Relaxed structures: R-3m Ti8C5(01-15) on P63mc AlN(10-10)

1 cell of Ti8C5(01-15) on 4 of AlN(10-10), with [2-1-10] along [1-210]; the film is strained by +1.4% and −1.7% in the plane and −0.1% along its normal. The learned potential PET-MAD placed the film on the substrate, for up to three pairs of terminations. DFT then relaxed up to 6 Å on each side of the interface, with the rest of the substrate held and the rest of the film rigid, and the same atoms of each slab alone.

The interface (56 Al, 25 C, 56 N and 40 Ti atoms), relaxed in r2SCAN+rVV10:
177
Lattice="-6.2031 0 0 -3.1016 -9.9436 0 0 0 44.8" pbc="T T F"
N -6.205 -6.856 6.995
N -3.103 -6.856 6.995
N -6.205 -1.884 6.995
N -3.103 -1.884 6.995
Al -6.206 -5.106 7.191
Al -3.104 -5.106 7.191
Al -6.206 -0.134 7.191
Al -3.104 -0.134 7.191
N -7.757 -9.339 7.824
N -4.655 -9.339 7.824
Al -7.755 -7.439 7.761
Al -4.653 -7.439 7.761
N -4.655 -4.367 7.824
N -1.553 -4.367 7.824
Al -4.653 -2.468 7.761
Al -1.552 -2.468 7.761
N -7.755 -6.879 9.634
N -4.654 -6.879 9.634
N -4.654 -1.907 9.634
N -1.552 -1.907 9.634
Al -7.755 -4.994 9.67
Al -4.654 -4.994 9.67
Al -4.654 -0.023 9.67
Al -1.552 -0.023 9.67
N -6.205 -9.357 10.52
N -3.103 -9.357 10.52
Al -6.204 -7.454 10.517
Al -3.103 -7.454 10.517
N -6.205 -4.386 10.52
N -3.103 -4.386 10.52
Al -6.204 -2.482 10.517
Al -3.103 -2.482 10.517
N -6.203 -6.878 12.315
N -3.102 -6.878 12.315
Al -6.203 -4.98 12.315
Al -3.102 -4.98 12.315
N -6.203 -1.906 12.315
N -3.102 -1.906 12.315
Al -6.203 -0.008 12.315
Al -3.102 -0.008 12.315
N -7.754 -9.364 13.21
N -4.652 -9.364 13.21
Al -7.754 -7.466 13.21
Al -4.652 -7.466 13.21
N -4.652 -4.392 13.21
N -1.551 -4.392 13.21
Al -4.652 -2.494 13.21
Al -1.551 -2.494 13.21
N -7.754 -6.878 15.001
N -4.652 -6.878 15.001
Al -7.754 -4.98 15.001
Al -4.652 -4.98 15.001
N -4.652 -1.906 15.001
N -1.551 -1.906 15.001
Al -4.652 -0.008 15.001
Al -1.551 -0.008 15.001
N -6.203 -9.364 15.896
N -3.102 -9.364 15.896
Al -6.203 -7.466 15.896
Al -3.102 -7.466 15.896
N -6.203 -4.392 15.896
N -3.102 -4.392 15.896
Al -6.203 -2.494 15.896
Al -3.102 -2.494 15.896
N -6.203 -6.878 17.687
N -3.102 -6.878 17.687
Al -6.203 -4.98 17.687
Al -3.102 -4.98 17.687
N -6.203 -1.906 17.687
N -3.102 -1.906 17.687
Al -6.203 -0.008 17.687
Al -3.102 -0.008 17.687
N -7.754 -9.364 18.582
N -4.652 -9.364 18.582
Al -7.754 -7.466 18.582
Al -4.652 -7.466 18.582
N -4.652 -4.392 18.582
N -1.551 -4.392 18.582
Al -4.652 -2.494 18.582
Al -1.551 -2.494 18.582
N -7.757 -6.826 20.339
N -4.649 -6.826 20.339
Al -4.663 -0.037 20.349
Al -1.54 -0.037 20.349
Al -4.653 -4.945 20.411
Al -1.551 -4.945 20.411
N -4.655 -1.944 20.404
N -1.548 -1.944 20.404
N -6.203 -9.305 21.119
N -3.102 -9.299 21.178
Al -6.203 -7.422 21.186
Al -3.101 -7.396 21.177
N -6.203 -4.438 21.363
N -3.102 -4.448 21.414
Al -6.203 -2.534 21.357
Al -3.102 -2.517 21.355
Al -6.203 -9.621 22.906
Al -3.102 -9.167 23.015
N -6.203 -7.036 22.986
N -3.102 -1.686 23.028
N -3.101 -7.159 23.115
N -6.204 -1.986 23.117
Al -6.203 -5.151 23.153
Al -3.102 -5.228 23.211
N -7.737 -9.423 23.925
N -4.67 -9.423 23.925
Al -4.7 -1.382 23.913
Al -1.504 -1.381 23.913
N -4.641 -4.684 24.234
N -1.563 -4.684 24.234
Al -7.594 -7.513 24.252
Al -4.812 -7.512 24.253
Ti -3.102 -3.382 25.219
Ti -6.205 -3.348 25.163
C -6.204 -7.13 25.725
C -4.627 -1.945 25.777
C -1.579 -1.945 25.778
Ti -7.684 -5.621 26.347
Ti -4.723 -5.621 26.348
Ti -3.104 -0.638 26.33
Ti -6.204 -0.732 26.516
C -6.203 -4.322 26.995
C -3.103 -4.29 27
Ti -4.701 -2.96 27.635
Ti -1.503 -2.96 27.634
Ti -6.202 -7.859 27.682
Ti -3.102 -7.869 27.707
C -7.75 -6.581 28.268
C -4.657 -6.58 28.269
C -6.203 -1.599 28.319
Ti -6.206 -5.259 28.864
Ti -3.102 -5.284 28.898
Ti -4.687 -0.216 29.014
Ti -1.512 -0.214 29.015
C -6.203 -8.816 29.63
C -3.101 -8.819 29.606
Ti -7.806 -7.483 30.172
Ti -4.601 -7.482 30.172
Ti -3.101 -2.478 30.316
Ti -6.202 -2.443 30.281
C -3.101 -6.127 30.891
C -4.651 -1.157 30.889
C -1.551 -1.157 30.888
Ti -6.203 -9.825 31.5
Ti -3.102 -9.794 31.476
Ti -4.599 -4.77 31.601
Ti -1.603 -4.77 31.601
C -6.202 -3.426 32.181
C -3.101 -3.428 32.183
Ti -4.601 -2.081 32.754
Ti -1.602 -2.08 32.753
Ti -6.202 -7.012 32.898
Ti -3.099 -6.982 32.865
C -7.748 -5.697 33.472
C -4.656 -5.698 33.47
C -3.101 -0.724 33.47
Ti -6.202 -4.378 34.06
Ti -3.101 -4.389 34.056
Ti -7.696 -9.311 34.194
Ti -4.71 -9.312 34.192
C -6.203 -7.957 34.799
C -3.101 -7.964 34.802
Ti -7.696 -6.584 35.33
Ti -4.711 -6.583 35.327
Ti -3.102 -1.619 35.382
Ti -6.202 -1.63 35.473
C -6.2 -5.3 36.147
C -4.651 -0.316 36.073
C -1.553 -0.318 36.071
Ti -3.104 -8.946 36.566
Ti -4.725 -3.896 36.642
Ti -1.47 -3.895 36.64
Ti -6.203 -8.981 36.651
C -3.099 -2.668 37.4
C -6.199 -2.611 37.433
Ti -4.609 -1.35 37.846
Ti -1.592 -1.349 37.844

The strained slab of R-3m Ti8C5(01-15) alone (25 C and 40 Ti atoms), relaxed in r2SCAN+rVV10:
65
Lattice="-6.2031 0 0 -3.1016 -9.9436 0 0 0 25.92" pbc="T T F"
Ti -6.206 -3.216 6.646
Ti -3.102 -3.248 6.667
C -4.639 -1.912 7.106
C -1.566 -1.911 7.107
C -6.203 -6.907 7.296
Ti -7.671 -5.623 7.824
Ti -4.736 -5.623 7.826
Ti -3.103 -0.664 7.75
Ti -6.204 -0.721 7.885
C -6.203 -4.269 8.433
C -3.102 -4.237 8.405
Ti -6.202 -7.835 9.073
Ti -4.697 -2.916 9.066
Ti -1.506 -2.916 9.066
Ti -3.102 -7.872 9.185
C -7.756 -6.533 9.709
C -4.651 -6.533 9.71
C -6.204 -1.556 9.739
Ti -6.204 -5.208 10.313
Ti -3.102 -5.239 10.324
Ti -4.693 -0.182 10.438
Ti -1.51 -0.183 10.438
C -6.204 -8.784 11.047
C -3.101 -8.783 11.041
Ti -7.797 -7.439 11.601
Ti -4.61 -7.439 11.602
Ti -6.202 -2.399 11.702
Ti -3.102 -2.443 11.735
C -3.101 -6.085 12.317
C -4.651 -1.115 12.314
C -1.551 -1.115 12.313
Ti -6.203 -9.784 12.925
Ti -3.102 -9.752 12.902
Ti -4.599 -4.729 13.027
Ti -1.603 -4.729 13.027
C -6.203 -3.385 13.607
C -3.101 -3.387 13.608
Ti -4.601 -2.039 14.179
Ti -1.602 -2.038 14.179
Ti -6.202 -6.97 14.324
Ti -3.099 -6.941 14.291
C -7.748 -5.656 14.898
C -4.656 -5.657 14.895
C -3.102 -0.682 14.896
Ti -6.202 -4.336 15.486
Ti -3.101 -4.347 15.481
Ti -7.696 -9.269 15.619
Ti -4.71 -9.27 15.618
C -6.203 -7.915 16.224
C -3.101 -7.922 16.227
Ti -7.696 -6.542 16.755
Ti -4.711 -6.541 16.753
Ti -3.102 -1.577 16.808
Ti -6.202 -1.588 16.899
C -4.651 -0.274 17.499
C -1.554 -0.276 17.496
C -6.2 -5.258 17.573
Ti -3.104 -8.904 17.991
Ti -6.203 -8.939 18.076
Ti -4.725 -3.855 18.068
Ti -1.471 -3.853 18.066
C -3.099 -2.627 18.825
C -6.199 -2.57 18.858
Ti -4.61 -1.308 19.271
Ti -1.592 -1.307 19.27

The interface (56 Al, 25 C, 56 N and 40 Ti atoms), relaxed in r2SCAN+rVV10:
177
Lattice="-6.2031 0 0 -3.1016 -9.9436 0 0 0 44.8" pbc="T T F"
N -6.205 -6.856 7.037
N -3.103 -6.856 7.037
N -6.205 -1.884 7.037
N -3.103 -1.884 7.037
Al -6.206 -5.106 7.233
Al -3.104 -5.106 7.233
Al -6.206 -0.134 7.233
Al -3.104 -0.134 7.233
Al -7.755 -7.439 7.803
Al -4.653 -7.439 7.803
Al -4.653 -2.468 7.803
Al -1.552 -2.468 7.803
N -7.757 -9.339 7.866
N -4.655 -9.339 7.866
N -4.655 -4.367 7.866
N -1.553 -4.367 7.866
N -7.755 -6.879 9.676
N -4.654 -6.879 9.676
Al -7.755 -4.994 9.712
Al -4.654 -4.994 9.712
N -4.654 -1.907 9.676
N -1.552 -1.907 9.676
Al -4.654 -0.023 9.712
Al -1.552 -0.023 9.712
N -6.205 -9.357 10.563
N -3.103 -9.357 10.563
Al -6.204 -7.454 10.559
Al -3.103 -7.454 10.559
N -6.205 -4.386 10.563
N -3.103 -4.386 10.563
Al -6.204 -2.482 10.559
Al -3.103 -2.482 10.559
N -6.203 -6.878 12.357
N -3.102 -6.878 12.357
Al -6.203 -4.98 12.357
Al -3.102 -4.98 12.357
N -6.203 -1.906 12.357
N -3.102 -1.906 12.357
Al -6.203 -0.008 12.357
Al -3.102 -0.008 12.357
N -7.754 -9.364 13.252
N -4.652 -9.364 13.252
Al -7.754 -7.466 13.252
Al -4.652 -7.466 13.252
N -4.652 -4.392 13.252
N -1.551 -4.392 13.252
Al -4.652 -2.494 13.252
Al -1.551 -2.494 13.252
N -7.754 -6.878 15.043
N -4.652 -6.878 15.043
Al -7.754 -4.98 15.043
Al -4.652 -4.98 15.043
N -4.652 -1.906 15.043
N -1.551 -1.906 15.043
Al -4.652 -0.008 15.043
Al -1.551 -0.008 15.043
N -6.203 -9.364 15.938
N -3.102 -9.364 15.938
Al -6.203 -7.466 15.938
Al -3.102 -7.466 15.938
N -6.203 -4.392 15.938
N -3.102 -4.392 15.938
Al -6.203 -2.494 15.938
Al -3.102 -2.494 15.938
N -6.203 -6.878 17.729
N -3.102 -6.878 17.729
Al -6.203 -4.98 17.729
Al -3.102 -4.98 17.729
N -6.203 -1.906 17.729
N -3.102 -1.906 17.729
Al -6.203 -0.008 17.729
Al -3.102 -0.008 17.729
N -7.754 -9.364 18.625
N -4.652 -9.364 18.625
Al -7.754 -7.466 18.625
Al -4.652 -7.466 18.625
N -4.652 -4.392 18.625
N -1.551 -4.392 18.625
Al -4.652 -2.494 18.625
Al -1.551 -2.494 18.625
N -7.763 -6.877 20.416
N -4.662 -6.876 20.41
Al -4.656 -4.98 20.406
Al -1.555 -4.979 20.408
N -4.646 -1.904 20.42
N -1.544 -1.907 20.422
Al -4.646 -0.008 20.428
Al -1.545 -0.011 20.427
N -6.194 -9.377 21.331
N -3.095 -9.377 21.33
Al -6.211 -7.476 21.298
Al -3.116 -7.476 21.299
N -6.205 -4.376 21.291
N -3.107 -4.376 21.293
Al -6.194 -2.48 21.33
Al -3.095 -2.48 21.33
N -6.23 -6.822 23.078
N -3.149 -6.823 23.079
Al -6.22 -4.867 23.072
Al -3.112 -4.869 23.074
N -6.173 -2.01 23.147
N -3.082 -2.01 23.148
Al -6.178 -0.116 23.144
Al -3.081 -0.116 23.146
Al -7.793 -7.599 23.82
Al -4.694 -7.641 23.857
N -4.624 -9.469 23.983
N -7.728 -9.426 23.963
N -4.676 -4.525 24.208
N -1.57 -4.494 24.169
Al -4.623 -2.475 24.212
Al -1.521 -2.462 24.21
Ti -6.251 -5.955 25.369
Ti -3.226 -5.958 25.372
C -7.85 -7.286 25.767
C -4.747 -7.327 25.821
Ti -6.431 -8.796 26.083
Ti -3.114 -8.8 26.073
Ti -4.744 -3.811 26.522
Ti -1.647 -3.761 26.574
C -7.866 -9.941 27.012
C -6.314 -5.058 27.146
C -3.183 -5.061 27.148
Ti -7.848 -6.401 27.673
Ti -6.248 -1.414 27.699
Ti -3.275 -1.416 27.7
Ti -4.747 -6.379 27.75
C -4.756 -2.735 28.326
C -1.655 -2.744 28.324
Ti -7.861 -9.127 29.004
Ti -4.755 -9.106 29.035
Ti -6.251 -4.092 28.972
Ti -3.255 -4.093 28.974
C -6.307 -0.473 29.594
C -3.208 -0.472 29.592
C -4.754 -5.452 29.671
Ti -4.757 -1.776 30.183
Ti -1.655 -1.755 30.219
Ti -6.262 -6.812 30.357
Ti -3.249 -6.813 30.359
C -7.858 -8.161 30.922
C -4.756 -8.159 30.923
Ti -6.251 -9.5 31.509
Ti -3.261 -9.5 31.508
Ti -4.755 -4.612 31.607
Ti -1.653 -4.578 31.633
C -6.308 -5.887 32.214
C -3.205 -5.887 32.215
C -1.655 -0.918 32.218
Ti -7.857 -7.176 32.818
Ti -4.756 -7.206 32.794
Ti -6.35 -2.279 32.926
Ti -3.162 -2.28 32.926
C -4.756 -3.62 33.499
C -1.654 -3.615 33.5
Ti -6.351 -4.965 34.084
Ti -3.163 -4.965 34.084
Ti -4.755 -0.055 34.2
Ti -1.652 -0.091 34.201
C -7.857 -6.352 34.774
C -6.306 -1.38 34.81
C -3.205 -1.378 34.808
Ti -6.35 -7.712 35.437
Ti -3.16 -7.712 35.439
Ti -1.655 -2.704 35.353
Ti -4.756 -2.668 35.453
C -7.858 -9.043 36.083
C -4.755 -9.045 36.116
Ti -7.854 -5.515 36.608
Ti -6.21 -0.478 36.68
Ti -3.302 -0.476 36.677
Ti -4.752 -5.429 36.757
C -4.751 -1.766 37.262
C -6.303 -6.676 37.433
C -3.203 -6.675 37.437
Ti -4.755 -8.015 37.823
Ti -7.856 -7.988 37.874

The strained slab of R-3m Ti8C5(01-15) alone (25 C and 40 Ti atoms), relaxed in r2SCAN+rVV10:
65
Lattice="-6.2031 0 0 -3.1016 -9.9436 0 0 0 25.92" pbc="T T F"
Ti -6.242 -6.173 6.636
Ti -3.236 -6.173 6.636
C -4.738 -7.463 7.12
C -7.841 -7.42 7.057
Ti -4.737 -3.848 7.845
Ti -6.374 -8.712 7.871
Ti -3.104 -8.712 7.87
Ti -1.64 -3.82 7.914
C -6.296 -5.122 8.399
C -3.181 -5.123 8.401
C -4.739 -0.171 8.359
Ti -7.841 -6.465 8.999
Ti -4.738 -6.439 9.089
Ti -6.234 -1.467 9.172
Ti -3.244 -1.467 9.172
C -1.636 -2.86 9.688
C -4.739 -2.836 9.696
Ti -6.232 -4.194 10.305
Ti -3.245 -4.194 10.306
Ti -7.841 -9.212 10.433
Ti -4.739 -9.213 10.449
C -4.739 -5.548 11.027
C -6.284 -0.581 11.034
C -3.195 -0.581 11.033
Ti -4.739 -1.9 11.592
Ti -1.638 -1.873 11.632
Ti -6.243 -6.898 11.74
Ti -3.237 -6.898 11.74
C -7.841 -8.25 12.315
C -4.739 -8.248 12.316
Ti -6.234 -9.589 12.901
Ti -3.244 -9.589 12.9
Ti -4.739 -4.701 12.999
Ti -1.636 -4.667 13.026
C -6.291 -5.976 13.607
C -3.188 -5.976 13.608
C -1.638 -1.007 13.611
Ti -7.84 -7.265 14.21
Ti -4.74 -7.295 14.187
Ti -6.333 -2.368 14.319
Ti -3.145 -2.369 14.319
C -4.739 -3.709 14.892
C -1.637 -3.704 14.893
Ti -6.334 -5.054 15.476
Ti -3.146 -5.054 15.477
Ti -1.635 -0.18 15.594
Ti -4.739 -0.144 15.592
C -7.84 -6.441 16.167
C -6.29 -1.469 16.203
C -3.189 -1.467 16.2
Ti -1.639 -2.793 16.746
Ti -6.333 -7.801 16.83
Ti -3.143 -7.801 16.831
Ti -4.739 -2.757 16.846
C -7.841 -9.132 17.476
C -4.738 -9.134 17.509
Ti -7.838 -5.604 18.001
Ti -4.735 -5.518 18.15
Ti -6.193 -0.567 18.073
Ti -3.285 -0.565 18.069
C -4.734 -1.855 18.655
C -6.286 -6.766 18.826
C -3.187 -6.764 18.83
Ti -4.738 -8.104 19.215
Ti -7.839 -8.077 19.266
